Relaxed structures: Im-3m Li(110) on I-4 Zr3Te(110)

16 cells of Li(110) on 3 of Zr3Te(110), with [1-12] along [1-1-1]; the film is strained by +0.2% and −0.4% in the plane and +0.1% along its normal. The learned potential PET-MAD placed the film on the substrate, for up to three pairs of terminations. DFT then relaxed up to 6 Å on each side of the interface, with the rest of the substrate held and the rest of the film rigid, and the same atoms of each slab alone.

The interface (Li80Te24Zr72), relaxed in r2SCAN+rVV10:
176
Lattice="-2.8245 8.0364 0 -14.1225 -8.0364 0 0 0 40.32" pbc="T T F"
Te -13.03 -6.704 6.92
Te -10.205 1.332 6.92
Te -4.556 1.332 6.92
Te -12.561 -2.036 7.469
Te -6.912 -2.036 7.469
Te -4.088 6 7.469
Zr -13.037 0.934 7.868
Zr -7.388 0.934 7.868
Zr -1.74 0.934 7.868
Zr -15.411 -1.304 8.21
Zr -9.762 -1.304 8.21
Zr -4.113 -1.304 8.21
Zr -13.985 -4.365 8.489
Zr -8.336 -4.365 8.489
Zr -5.512 3.671 8.489
Zr -11.319 -3.747 9.834
Zr -8.495 4.289 9.834
Zr -2.846 4.289 9.834
Zr -12.596 -6.747 9.963
Zr -9.772 1.289 9.963
Zr -4.123 1.289 9.963
Zr -12.841 -0.978 10.294
Zr -7.192 -0.978 10.294
Zr -4.368 7.059 10.294
Te -12.577 1.967 10.497
Te -6.928 1.967 10.497
Te -1.279 1.967 10.497
Te -15.671 -1.412 11.053
Te -10.022 -1.412 11.053
Te -4.373 -1.412 11.053
Zr -13.908 -3.83 11.572
Zr -8.259 -3.83 11.572
Zr -5.435 4.206 11.572
Zr -14.048 -7.26 12.824
Zr -11.223 0.776 12.824
Zr -5.574 0.776 12.824
Zr -11.514 -5.507 12.907
Zr -8.689 2.53 12.907
Zr -3.04 2.53 12.907
Zr -11.514 -2.53 13.24
Zr -5.865 -2.53 13.24
Zr -3.04 5.507 13.24
Zr -14.048 -0.776 13.323
Zr -8.399 -0.776 13.323
Zr -2.75 -0.776 13.323
Zr -13.907 -4.185 14.562
Zr -8.258 -4.185 14.562
Zr -5.433 3.852 14.562
Te -12.841 1.441 15.133
Te -7.192 1.441 15.133
Te -1.543 1.441 15.133
Te -15.404 -1.959 15.651
Te -9.755 -1.959 15.651
Te -4.106 -1.959 15.651
Zr -12.833 -7.053 15.802
Zr -10.009 0.984 15.802
Zr -4.36 0.984 15.802
Zr -12.587 -1.29 16.108
Zr -6.938 -1.29 16.108
Zr -4.114 6.747 16.108
Zr -11.373 -4.268 16.316
Zr -8.548 3.769 16.316
Zr -2.899 3.769 16.316
Zr -14.189 -3.757 17.826
Zr -8.532 -3.764 17.823
Zr -5.709 4.277 17.818
Zr -12.632 1.301 18.07
Zr -6.977 1.3 18.075
Zr -1.329 1.3 18.082
Zr -15.656 -0.953 18.398
Zr -10.013 -0.964 18.418
Zr -4.351 -0.958 18.406
Te -12.611 -6.054 18.501
Te -9.78 1.96 18.514
Te -4.128 1.97 18.504
Te -7.182 -1.422 19.049
Te -12.844 -1.42 19.062
Te -4.355 6.617 19.055
Zr -11.088 -3.839 19.596
Zr -8.267 4.184 19.589
Zr -2.636 4.204 19.59
Zr -14.079 0.84 20.816
Zr -2.766 0.802 20.843
Zr -14.368 -5.533 20.911
Zr -8.418 0.796 20.863
Zr -11.47 2.457 20.929
Zr -5.827 2.452 20.92
Zr -14.337 -2.638 21.197
Zr -8.688 -2.623 21.164
Zr -5.872 5.392 21.152
Zr -11.21 -0.928 21.422
Zr -5.499 -0.888 21.372
Zr -2.659 7.259 21.357
Zr -11.304 -4.106 22.38
Zr -8.543 3.894 22.387
Zr -2.991 3.905 22.387
Li -13.547 -0.604 23.363
Li -4.176 0.907 23.649
Li -1.358 1.209 23.631
Li -7.029 1.337 23.645
Li -12.731 -6.54 23.674
Li -7.298 -1.345 23.737
Li -9.838 1.145 23.654
Li -4.619 6.54 23.694
Li -12.517 1.663 23.784
Li -14.548 -4.174 23.861
Li -8.364 -4.041 23.947
Li -5.597 3.655 23.903
Li -4.439 -1.99 24.096
Li -9.965 -1.674 24.06
Li -15.854 -1.599 24.073
Li -12.56 -2.57 24.517
Li -8.609 3.398 25.807
Li -11.146 -4.27 26.012
Li -2.849 2.404 25.98
Li -3.212 5.121 26.049
Li -0.171 0.098 26.206
Li -14.235 0.888 26.235
Li -5.941 -1.66 26.333
Li -11.502 -0.691 26.286
Li -3.014 -0.601 26.335
Li -8.562 0.346 26.277
Li -5.681 1.362 26.277
Li -14.065 -4.984 26.375
Li -8.662 -2.718 26.446
Li -11.305 2.242 26.393
Li -14.459 -2.048 26.503
Li -5.936 4.414 26.458
Li -12.875 -5.819 28.722
Li -10.051 -4.814 28.722
Li -7.226 -3.81 28.722
Li -12.875 -2.805 28.722
Li -10.051 -1.801 28.722
Li -15.7 -0.796 28.722
Li -7.226 -0.796 28.722
Li -12.875 0.208 28.722
Li -4.402 0.208 28.722
Li -10.051 1.213 28.722
Li -1.577 1.213 28.722
Li -7.226 2.218 28.722
Li -4.402 3.222 28.722
Li -1.577 4.227 28.722
Li -7.226 5.231 28.722
Li -4.402 6.236 28.722
Li -14.29 -4.815 31.14
Li -11.465 -3.811 31.14
Li -8.641 -2.806 31.14
Li -14.29 -1.802 31.14
Li -5.816 -1.802 31.14
Li -11.465 -0.797 31.14
Li -2.992 -0.797 31.14
Li -8.641 0.208 31.14
Li -0.167 0.208 31.14
Li -14.29 1.212 31.14
Li -5.816 1.212 31.14
Li -11.465 2.217 31.14
Li -2.992 2.217 31.14
Li -8.641 3.221 31.14
Li -5.816 4.226 31.14
Li -2.992 5.23 31.14
Li -12.879 -5.812 33.504
Li -10.055 -4.808 33.504
Li -7.23 -3.803 33.504
Li -12.879 -2.798 33.504
Li -10.055 -1.794 33.504
Li -15.704 -0.789 33.504
Li -7.23 -0.789 33.504
Li -12.879 0.215 33.504
Li -4.406 0.215 33.504
Li -10.055 1.22 33.504
Li -1.581 1.22 33.504
Li -7.23 2.224 33.504
Li -4.406 3.229 33.504
Li -1.581 4.233 33.504
Li -7.23 5.238 33.504
Li -4.406 6.243 33.504

The strained slab of Im-3m Li(110) alone (Li80), relaxed in r2SCAN+rVV10:
80
Lattice="-2.8245 8.0364 0 -14.1225 -8.0364 0 0 0 23.04" pbc="T T F"
Li -12.901 -5.817 6.74
Li -10.077 -4.812 6.74
Li -7.252 -3.808 6.74
Li -12.901 -2.803 6.74
Li -10.077 -1.799 6.74
Li -15.726 -0.794 6.74
Li -7.252 -0.794 6.74
Li -12.901 0.211 6.74
Li -4.428 0.211 6.74
Li -10.077 1.215 6.74
Li -1.603 1.215 6.74
Li -7.252 2.22 6.74
Li -4.428 3.224 6.74
Li -1.603 4.229 6.74
Li -7.252 5.233 6.74
Li -4.428 6.238 6.74
Li -14.31 -4.818 9.103
Li -11.485 -3.813 9.103
Li -8.661 -2.809 9.103
Li -14.31 -1.804 9.103
Li -5.837 -1.804 9.103
Li -11.486 -0.8 9.103
Li -3.012 -0.8 9.103
Li -8.661 0.205 9.103
Li -0.188 0.205 9.103
Li -14.31 1.209 9.103
Li -5.837 1.209 9.103
Li -11.485 2.214 9.103
Li -3.012 2.214 9.103
Li -8.661 3.218 9.103
Li -5.837 4.223 9.103
Li -3.012 5.228 9.103
Li -12.897 -5.824 11.517
Li -10.072 -4.82 11.517
Li -7.248 -3.815 11.517
Li -12.897 -2.811 11.517
Li -10.072 -1.806 11.517
Li -15.721 -0.802 11.517
Li -7.248 -0.802 11.517
Li -12.897 0.203 11.517
Li -4.423 0.203 11.517
Li -10.072 1.207 11.517
Li -1.599 1.207 11.517
Li -7.248 2.212 11.517
Li -4.423 3.217 11.517
Li -1.599 4.221 11.517
Li -7.248 5.226 11.517
Li -4.423 6.23 11.517
Li -14.311 -4.821 13.935
Li -11.487 -3.816 13.935
Li -8.662 -2.812 13.935
Li -14.311 -1.807 13.935
Li -5.838 -1.807 13.935
Li -11.487 -0.803 13.935
Li -3.013 -0.803 13.935
Li -8.662 0.202 13.935
Li -0.189 0.202 13.935
Li -14.311 1.207 13.935
Li -5.838 1.207 13.935
Li -11.487 2.211 13.935
Li -3.013 2.211 13.935
Li -8.662 3.216 13.935
Li -5.838 4.22 13.935
Li -3.013 5.225 13.935
Li -12.901 -5.818 16.299
Li -10.076 -4.813 16.299
Li -7.252 -3.808 16.299
Li -12.901 -2.804 16.299
Li -10.076 -1.799 16.299
Li -15.725 -0.795 16.299
Li -7.252 -0.795 16.299
Li -12.901 0.21 16.299
Li -4.427 0.21 16.299
Li -10.076 1.214 16.299
Li -1.603 1.214 16.299
Li -7.252 2.219 16.299
Li -4.427 3.223 16.299
Li -1.603 4.228 16.299
Li -7.252 5.233 16.299
Li -4.427 6.237 16.299

The interface (Li80Te24Zr72), relaxed in r2SCAN+rVV10:
176
Lattice="-2.8245 8.0364 0 -14.1225 -8.0364 0 0 0 40.32" pbc="T T F"
Zr -11.526 -3.629 7.25
Te -12.577 2.056 7.224
Te -6.928 2.056 7.224
Te -1.279 2.056 7.224
Zr -8.702 4.407 7.25
Zr -3.053 4.407 7.25
Zr -12.606 -6.633 7.437
Zr -9.782 1.403 7.437
Zr -4.133 1.403 7.437
Zr -12.739 -0.799 7.899
Zr -7.09 -0.799 7.899
Zr -1.442 -0.799 7.899
Te -15.558 -1.389 8.126
Te -9.909 -1.389 8.126
Te -4.26 -1.389 8.126
Zr -13.911 -3.853 8.817
Zr -8.262 -3.853 8.817
Zr -5.438 4.184 8.817
Zr -14.059 -7.161 10.01
Zr -11.431 -5.451 10.005
Zr -11.234 0.875 10.01
Zr -5.585 0.875 10.01
Zr -8.607 2.586 10.005
Zr -2.957 2.586 10.005
Zr -11.501 -2.467 10.433
Zr -5.852 -2.467 10.433
Zr -3.027 5.569 10.433
Zr -14.066 -0.732 10.567
Zr -8.417 -0.732 10.567
Zr -2.768 -0.732 10.567
Zr -13.907 -4.185 11.758
Zr -8.258 -4.185 11.758
Zr -5.433 3.852 11.758
Te -12.841 1.441 12.329
Te -7.192 1.441 12.329
Te -1.543 1.441 12.329
Te -15.404 -1.959 12.848
Te -9.755 -1.959 12.848
Te -4.106 -1.959 12.848
Zr -12.833 -7.053 12.998
Zr -10.009 0.984 12.998
Zr -4.36 0.984 12.998
Zr -12.587 -1.29 13.304
Zr -6.938 -1.29 13.304
Zr -4.114 6.747 13.304
Zr -11.373 -4.268 13.512
Zr -8.548 3.769 13.512
Zr -2.899 3.769 13.512
Zr -14.197 -3.769 15.064
Zr -8.548 -3.769 15.064
Zr -5.724 4.268 15.064
Zr -12.587 1.29 15.272
Zr -6.938 1.29 15.272
Zr -1.289 1.29 15.272
Zr -15.658 -0.984 15.578
Zr -10.009 -0.984 15.578
Zr -4.36 -0.984 15.578
Te -12.58 -6.077 15.729
Te -9.755 1.96 15.729
Te -4.106 1.96 15.729
Te -12.841 -1.44 16.247
Te -7.192 -1.44 16.247
Te -4.367 6.596 16.247
Zr -11.082 -3.842 16.78
Zr -8.252 4.193 16.796
Zr -2.608 4.193 16.781
Zr -2.776 0.748 18.037
Zr -14.06 0.755 18.02
Zr -8.411 0.762 18.039
Zr -14.34 -5.549 18.113
Zr -11.52 2.494 18.137
Zr -5.856 2.478 18.156
Zr -14.321 -2.55 18.488
Zr -8.664 -2.558 18.506
Zr -11.227 -0.791 18.535
Zr -5.829 5.474 18.515
Zr -5.588 -0.821 18.57
Zr -2.762 7.21 18.551
Zr -2.633 3.84 19.734
Zr -11.115 -4.183 19.759
Zr -8.262 3.873 19.781
Te -12.794 -6.652 20.359
Te -9.956 1.436 20.414
Te -4.298 1.392 20.438
Zr -12.797 0.944 20.919
Zr -7.15 0.944 20.933
Zr -1.488 0.902 20.913
Te -12.551 -1.971 21.049
Te -6.9 -1.979 21.145
Te -4.06 6.019 21.057
Zr -14.242 -4.309 21.184
Zr -4.083 -1.389 21.23
Zr -9.742 -1.34 21.167
Zr -8.607 -4.29 21.268
Zr -15.386 -1.348 21.262
Zr -5.752 3.713 21.308
Li -12.188 -6.058 22.934
Li -11.226 -3.545 22.926
Li -2.725 4.034 22.927
Li -8.558 4.187 22.983
Li -9.547 1.173 23.222
Li -3.781 1.117 23.284
Li -12.109 -0.711 23.533
Li -6.296 -0.683 23.608
Li -3.658 6.955 23.572
Li -8.767 -2.192 23.777
Li -0.712 1.792 23.76
Li -12.3 2.333 23.785
Li -6.604 2.259 23.829
Li -14.193 -3.136 23.861
Li -6.178 5.573 23.896
Li -14.89 -0.396 24.103
Li -13.078 -4.769 25.839
Li -10.461 -3.574 25.908
Li -10.476 -0.568 25.881
Li -10.404 2.531 25.927
Li -4.717 4.323 25.892
Li -2.078 5.57 25.896
Li -4.919 -1.5 26.047
Li -2.195 -0.429 25.98
Li -7.753 0.43 25.956
Li -13.399 1.241 26.093
Li -4.867 1.42 26.073
Li -2.029 2.624 26.065
Li -7.664 3.6 26.089
Li -13.543 -7.606 26.209
Li -7.527 -2.634 26.167
Li -13.243 -1.733 26.229
Li -11.912 -5.601 28.455
Li -9.088 -4.596 28.455
Li -14.737 -3.592 28.455
Li -11.912 -2.587 28.455
Li -9.088 -1.582 28.455
Li -14.737 -0.578 28.455
Li -6.263 -0.578 28.455
Li -11.912 0.427 28.455
Li -3.439 0.427 28.455
Li -9.088 1.431 28.455
Li -0.614 1.431 28.455
Li -6.263 2.436 28.455
Li -3.439 3.44 28.455
Li -9.088 4.445 28.455
Li -6.263 5.449 28.455
Li -3.439 6.454 28.455
Li -13.327 -4.597 30.874
Li -10.502 -3.592 30.874
Li -7.678 -2.588 30.874
Li -13.327 -1.583 30.874
Li -4.853 -1.583 30.874
Li -10.502 -0.579 30.874
Li -2.029 -0.579 30.874
Li -16.151 0.426 30.874
Li -7.678 0.426 30.874
Li -13.327 1.43 30.874
Li -4.853 1.43 30.874
Li -10.502 2.435 30.874
Li -2.029 2.435 30.874
Li -7.678 3.439 30.874
Li -4.853 4.444 30.874
Li -2.029 5.449 30.874
Li -11.916 -5.594 33.238
Li -9.092 -4.589 33.238
Li -14.741 -3.585 33.238
Li -11.916 -2.58 33.238
Li -9.092 -1.576 33.238
Li -14.741 -0.571 33.238
Li -6.267 -0.571 33.238
Li -11.916 0.433 33.238
Li -3.443 0.433 33.238
Li -9.092 1.438 33.238
Li -0.618 1.438 33.238
Li -6.267 2.443 33.238
Li -3.443 3.447 33.238
Li -9.092 4.452 33.238
Li -6.267 5.456 33.238
Li -3.443 6.461 33.238

The interface (Li80Te24Zr72), relaxed in r2SCAN+rVV10:
176
Lattice="-2.8245 8.0364 0 -14.1225 -8.0364 0 0 0 40.32" pbc="T T F"
Zr -14.111 -3.896 6.833
Zr -8.462 -3.896 6.833
Zr -5.638 4.141 6.833
Zr -14.041 -7.053 7.719
Zr -11.216 0.983 7.719
Zr -5.567 0.983 7.719
Zr -11.581 -5.517 7.973
Zr -8.757 2.519 7.973
Zr -3.108 2.519 7.973
Zr -11.485 -2.577 8.286
Zr -5.836 -2.577 8.286
Zr -14.084 -0.886 8.291
Zr -8.435 -0.886 8.291
Zr -2.786 -0.886 8.291
Zr -3.012 5.459 8.286
Zr -13.925 -4.225 9.6
Zr -8.276 -4.225 9.6
Zr -5.451 3.811 9.6
Te -12.815 1.36 10.089
Te -7.165 1.36 10.089
Te -1.516 1.36 10.089
Zr -12.81 -7.139 10.721
Te -15.428 -2.012 10.667
Te -9.779 -2.012 10.667
Te -4.13 -2.012 10.667
Zr -9.986 0.897 10.721
Zr -4.337 0.897 10.721
Zr -12.612 -1.355 11.08
Zr -6.963 -1.355 11.08
Zr -4.139 6.682 11.08
Zr -11.355 -4.344 11.294
Zr -8.53 3.692 11.294
Zr -2.881 3.692 11.294
Zr -14.197 -3.769 12.831
Zr -8.548 -3.769 12.831
Zr -5.724 4.268 12.831
Zr -12.587 1.29 13.038
Zr -6.938 1.29 13.038
Zr -1.289 1.29 13.038
Zr -15.658 -0.984 13.344
Zr -10.009 -0.984 13.344
Zr -4.36 -0.984 13.344
Te -12.58 -6.077 13.495
Te -9.755 1.96 13.495
Te -4.106 1.96 13.495
Te -12.841 -1.44 14.014
Te -7.192 -1.44 14.014
Te -4.367 6.596 14.014
Zr -11.082 -3.852 14.584
Zr -8.258 4.185 14.584
Zr -2.609 4.185 14.584
Zr -14.048 0.776 15.823
Zr -8.399 0.776 15.823
Zr -2.75 0.776 15.823
Zr -14.338 -5.507 15.906
Zr -11.514 2.53 15.906
Zr -5.865 2.53 15.906
Zr -14.338 -2.53 16.239
Zr -8.689 -2.53 16.239
Zr -5.865 5.507 16.239
Zr -11.223 -0.776 16.322
Zr -5.574 -0.776 16.322
Zr -2.75 7.26 16.322
Zr -11.1 -4.185 17.549
Zr -8.272 3.864 17.562
Zr -2.62 3.862 17.558
Te -12.833 -6.605 18.108
Te -10.005 1.413 18.125
Te -4.362 1.44 18.108
Te -12.612 -1.945 18.622
Te -6.965 -1.922 18.608
Te -4.139 6.1 18.627
Zr -1.524 0.995 18.847
Zr -12.82 0.993 18.867
Zr -7.166 1.025 18.87
Zr -15.458 -1.279 19.148
Zr -8.543 -4.263 19.206
Zr -9.815 -1.293 19.18
Zr -4.168 -1.265 19.177
Zr -14.186 -4.265 19.279
Zr -5.708 3.789 19.277
Zr -11.308 -3.75 20.67
Zr -8.489 4.348 20.696
Zr -2.835 4.296 20.692
Zr -12.568 -6.66 20.984
Zr -9.758 1.443 21.04
Zr -4.11 1.389 20.994
Zr -12.956 -0.974 21.311
Zr -7.257 -0.846 21.266
Zr -4.474 7.086 21.314
Te -1.244 2.025 21.621
Te -6.895 2.103 21.648
Te -12.542 2.038 21.665
Li -8.408 -3.52 22.102
Te -15.776 -1.369 22.102
Te -10.108 -1.337 22.147
Te -4.482 -1.351 22.171
Li -13.932 -3.875 22.631
Li -5.446 4.27 22.602
Li -14.209 -7.388 23.837
Li -2.876 2.588 23.792
Li -8.44 3.003 23.771
Li -11.324 -6.022 23.892
Li -11.534 -2.926 23.88
Li -6.444 -2.217 23.938
Li -11.542 0.175 23.92
Li -5.703 0.869 23.867
Li -8.63 0.097 23.99
Li -3.272 5.611 23.961
Li -2.936 -0.502 24.187
Li -11.196 2.881 24.164
Li -14.223 -1.164 24.261
Li -13.017 -5.209 26.092
Li -4.466 3.582 26.131
Li -7.157 5.511 26.244
Li -15.645 -3.356 26.314
Li -9.887 -1.536 26.271
Li -10.138 -4.462 26.449
Li -7.212 -3.575 26.431
Li -7.059 -0.497 26.404
Li -12.853 0.676 26.402
Li -9.998 1.471 26.383
Li -1.605 1.584 26.392
Li -7.237 2.449 26.397
Li -12.757 -2.255 26.48
Li -15.708 -0.185 26.492
Li -4.36 0.616 26.507
Li -4.276 6.662 26.475
Li -14.264 -7.46 28.815
Li -11.44 -6.456 28.815
Li -14.264 -4.446 28.815
Li -11.44 -3.442 28.815
Li -8.615 -2.437 28.815
Li -14.264 -1.433 28.815
Li -5.791 -1.433 28.815
Li -11.44 -0.428 28.815
Li -2.966 -0.428 28.815
Li -8.615 0.576 28.815
Li -5.791 1.581 28.815
Li -11.44 2.585 28.815
Li -2.966 2.585 28.815
Li -8.615 3.59 28.815
Li -5.791 4.595 28.815
Li -2.966 5.599 28.815
Li -12.854 -5.452 31.233
Li -10.03 -4.447 31.233
Li -15.679 -3.443 31.233
Li -7.205 -3.443 31.233
Li -12.854 -2.438 31.233
Li -4.381 -2.438 31.233
Li -10.03 -1.434 31.233
Li -15.679 -0.429 31.233
Li -7.205 -0.429 31.233
Li -12.854 0.575 31.233
Li -4.381 0.575 31.233
Li -10.03 1.58 31.233
Li -1.556 1.58 31.233
Li -7.205 2.585 31.233
Li -4.381 3.589 31.233
Li -4.381 6.603 31.233
Li -14.268 -7.453 33.597
Li -11.444 -6.449 33.597
Li -14.268 -4.44 33.597
Li -11.444 -3.435 33.597
Li -8.62 -2.43 33.597
Li -14.268 -1.426 33.597
Li -5.795 -1.426 33.597
Li -11.444 -0.421 33.597
Li -2.97 -0.421 33.597
Li -8.62 0.583 33.597
Li -5.795 1.588 33.597
Li -11.444 2.592 33.597
Li -2.97 2.592 33.597
Li -8.62 3.597 33.597
Li -5.795 4.601 33.597
Li -2.97 5.606 33.597
